Relaxed structures: Fm-3m CaF2(111) on P4/nmm BaHBr(001)

5 cells of CaF2(111) on 3 of BaHBr(001), with [1-21] along [110]; the film is strained by −0.1% and −3.9% in the plane and +2.2% along its normal. The learned potential PET-MAD placed the film on the substrate, for up to three pairs of terminations. DFT then relaxed up to 6 Å on each side of the interface, with the rest of the substrate held and the rest of the film rigid, and the same atoms of each slab alone.

The interface (18 Ba, 18 Br, 30 Ca, 60 F and 18 H atoms), relaxed in r2SCAN+rVV10:
144
Lattice="4.5178 4.5178 0 -9.0355 4.5178 0 0 0 53.76" pbc="T T F"
Br -6.777 4.52 7.002
Br -2.26 4.52 7.002
Br 2.258 4.52 7.002
Ba -4.517 2.261 8.175
Ba 0 2.261 8.175
Ba -4.517 6.778 8.175
H 0 0 9.586
H -2.264 2.257 9.586
H 2.254 2.257 9.586
H -4.518 4.518 9.586
H 0 4.518 9.586
H -2.264 6.775 9.586
Ba -6.781 4.521 11.004
Ba -2.264 4.521 11.004
Ba 2.254 4.521 11.004
Br -4.518 2.259 12.09
Br 0 2.259 12.09
Br -4.518 6.777 12.09
Br -6.777 4.518 14.38
Br -2.259 4.518 14.38
Br 2.259 4.518 14.38
Ba -4.518 2.259 15.477
Ba 0 2.259 15.477
Ba -4.518 6.777 15.477
H 0 0 16.904
H -2.259 2.259 16.904
H 2.259 2.259 16.904
H -4.518 4.518 16.904
H 0 4.518 16.904
H -2.259 6.777 16.904
Ba -6.777 4.518 18.332
Ba -2.259 4.518 18.332
Ba 2.259 4.518 18.332
Br -4.518 2.259 19.428
Br 0 2.259 19.428
Br -4.518 6.777 19.428
Br -6.777 4.518 21.719
Br -2.259 4.518 21.719
Br 2.259 4.518 21.719
Ba 0.008 2.239 22.81
Ba -4.533 6.779 22.791
Ba -0.004 6.77 22.832
H -2.238 2.247 24.214
H -4.523 4.541 24.207
H -0.003 4.478 24.218
H -6.773 6.764 24.218
H -2.303 6.765 24.214
H -4.524 9.009 24.221
Ba -2.27 4.509 25.566
Ba -6.792 4.51 25.66
Ba 2.271 4.488 25.663
Br -0.016 6.772 26.526
Br 0.042 2.18 26.663
Br -4.577 6.787 26.713
F 2.635 4.169 28.765
F -6.974 4.703 28.759
F -3.395 5.576 29.169
F -0.931 3.115 29.267
F 0.085 6.601 29.424
Ca -0.247 0.957 29.749
Ca -5.574 6.278 29.724
Ca 0.681 4.515 30.001
Ca -2.02 7.209 29.958
Ca -2.942 3.586 30.121
F -4.179 7.894 30.544
F 1.394 2.357 30.562
F -2.247 1.445 30.827
F -5.091 4.292 30.785
F -1.432 5.127 30.906
F -0.174 0.871 32.257
F 0.691 4.426 32.319
F -5.649 6.341 32.264
F -2.104 7.234 32.299
F -2.982 3.555 32.392
Ca -2.317 1.456 33.142
Ca 1.3 2.365 33.105
Ca -5.077 4.214 33.133
Ca -4.16 7.825 33.105
Ca -1.443 5.092 33.166
F -0.811 2.977 33.946
F -3.549 5.719 33.946
F 0.064 6.597 33.941
F 2.803 3.9 33.95
F -7.148 4.81 33.954
F -2.368 1.448 35.504
F 1.246 2.351 35.504
F -5.079 4.158 35.504
F -1.465 5.062 35.504
F -4.175 7.772 35.504
Ca -0.849 2.966 36.323
Ca 2.765 3.869 36.323
Ca -7.174 4.773 36.323
Ca -3.56 5.676 36.323
Ca 0.054 6.58 36.323
F -0.235 0.869 37.141
F -2.945 3.579 37.141
F 0.669 4.483 37.141
F -5.656 6.29 37.141
F -2.042 7.193 37.141
F -0.862 2.954 38.706
F 2.752 3.857 38.706
F -7.187 4.761 38.706
F -3.573 5.664 38.706
F 0.041 6.568 38.706
Ca -0.247 0.858 39.524
Ca -2.957 3.568 39.524
Ca 0.657 4.472 39.524
Ca -5.668 6.279 39.524
Ca -2.054 7.182 39.524
F -2.343 1.471 40.342
F 1.271 2.374 40.342
F -5.053 4.181 40.342
F -1.439 5.085 40.342
F -4.15 7.796 40.342
F -0.273 0.83 41.905
F -2.984 3.54 41.905
F 0.63 4.444 41.905
F -5.694 6.251 41.905
F -2.08 7.154 41.905
Ca -2.374 1.442 42.731
Ca 1.24 2.346 42.731
Ca -5.085 4.153 42.731
Ca -1.47 5.057 42.731
Ca -4.181 7.767 42.731
F -0.855 2.957 43.547
F 2.76 3.86 43.547
F -7.18 4.764 43.547
F -3.565 5.667 43.547
F 0.049 6.571 43.547
F -2.393 1.418 45.088
F 1.222 2.321 45.088
F -5.103 4.128 45.088
F -1.489 5.032 45.088
F -4.2 7.742 45.088
Ca -0.877 2.933 45.914
Ca 2.737 3.836 45.914
Ca -7.202 4.74 45.914
Ca -3.587 5.643 45.914
Ca 0.027 6.547 45.914
F -0.271 0.828 46.766
F -2.982 3.538 46.766
F 0.632 4.442 46.766
F -5.693 6.249 46.766
F -2.078 7.152 46.766

The strained slab of Fm-3m CaF2(111) alone (30 Ca and 60 F atoms), relaxed in r2SCAN+rVV10:
90
Lattice="4.5178 4.5178 0 -9.0355 4.5178 0 0 0 30.72" pbc="T T F"
F -0.824 2.973 6.544
F 2.79 3.876 6.544
F -7.149 4.779 6.544
F -3.535 5.683 6.544
F 0.079 6.587 6.544
Ca -0.22 0.866 7.381
Ca -2.931 3.577 7.381
Ca 0.683 4.48 7.381
Ca -5.641 6.288 7.381
Ca -2.027 7.191 7.381
F -2.318 1.479 8.203
F 1.296 2.383 8.203
F -5.028 4.19 8.203
F -1.414 5.093 8.204
F -4.125 7.804 8.203
F -0.246 0.842 9.744
F -2.957 3.552 9.744
F 0.658 4.456 9.744
F -5.668 6.263 9.744
F -2.053 7.167 9.744
Ca -2.346 1.453 10.565
Ca 1.269 2.356 10.565
Ca -5.056 4.163 10.565
Ca -1.442 5.067 10.565
Ca -4.153 7.778 10.565
F -0.831 2.968 11.383
F 2.783 3.871 11.383
F -7.156 4.775 11.383
F -3.542 5.678 11.382
F 0.073 6.582 11.383
F -2.375 1.426 12.942
F 1.239 2.33 12.942
F -5.085 4.137 12.942
F -1.471 5.04 12.942
F -4.182 7.751 12.942
Ca -0.856 2.944 13.76
Ca 2.758 3.848 13.76
Ca -7.181 4.751 13.76
Ca -3.567 5.655 13.76
Ca 0.048 6.558 13.76
F -0.241 0.847 14.578
F -2.952 3.558 14.578
F 0.662 4.461 14.578
F -5.662 6.268 14.578
F -2.048 7.172 14.578
F -0.869 2.932 16.143
F 2.745 3.836 16.143
F -7.194 4.739 16.143
F -3.58 5.643 16.143
F 0.035 6.546 16.143
Ca -0.254 0.836 16.961
Ca -2.964 3.547 16.961
Ca 0.65 4.45 16.961
Ca -5.675 6.257 16.961
Ca -2.061 7.161 16.961
F -2.349 1.449 17.779
F 1.265 2.353 17.779
F -5.06 4.16 17.779
F -1.446 5.064 17.779
F -4.157 7.774 17.779
F -0.28 0.808 19.342
F -2.991 3.519 19.342
F 0.624 4.422 19.342
F -5.701 6.229 19.342
F -2.087 7.133 19.342
Ca -2.381 1.421 20.168
Ca 1.234 2.324 20.168
Ca -5.091 4.131 20.168
Ca -1.477 5.035 20.168
Ca -4.188 7.746 20.168
F -0.861 2.935 20.984
F 2.753 3.839 20.984
F -7.186 4.742 20.984
F -3.572 5.646 20.984
F 0.042 6.549 20.984
F -2.399 1.396 22.525
F 1.215 2.3 22.525
F -5.11 4.107 22.525
F -1.496 5.01 22.525
F -4.206 7.721 22.525
Ca -0.883 2.911 23.352
Ca 2.731 3.815 23.352
Ca -7.208 4.718 23.352
Ca -3.594 5.622 23.352
Ca 0.02 6.525 23.352
F -0.278 0.806 24.203
F -2.989 3.517 24.203
F 0.626 4.42 24.203
F -5.699 6.227 24.203
F -2.085 7.131 24.203
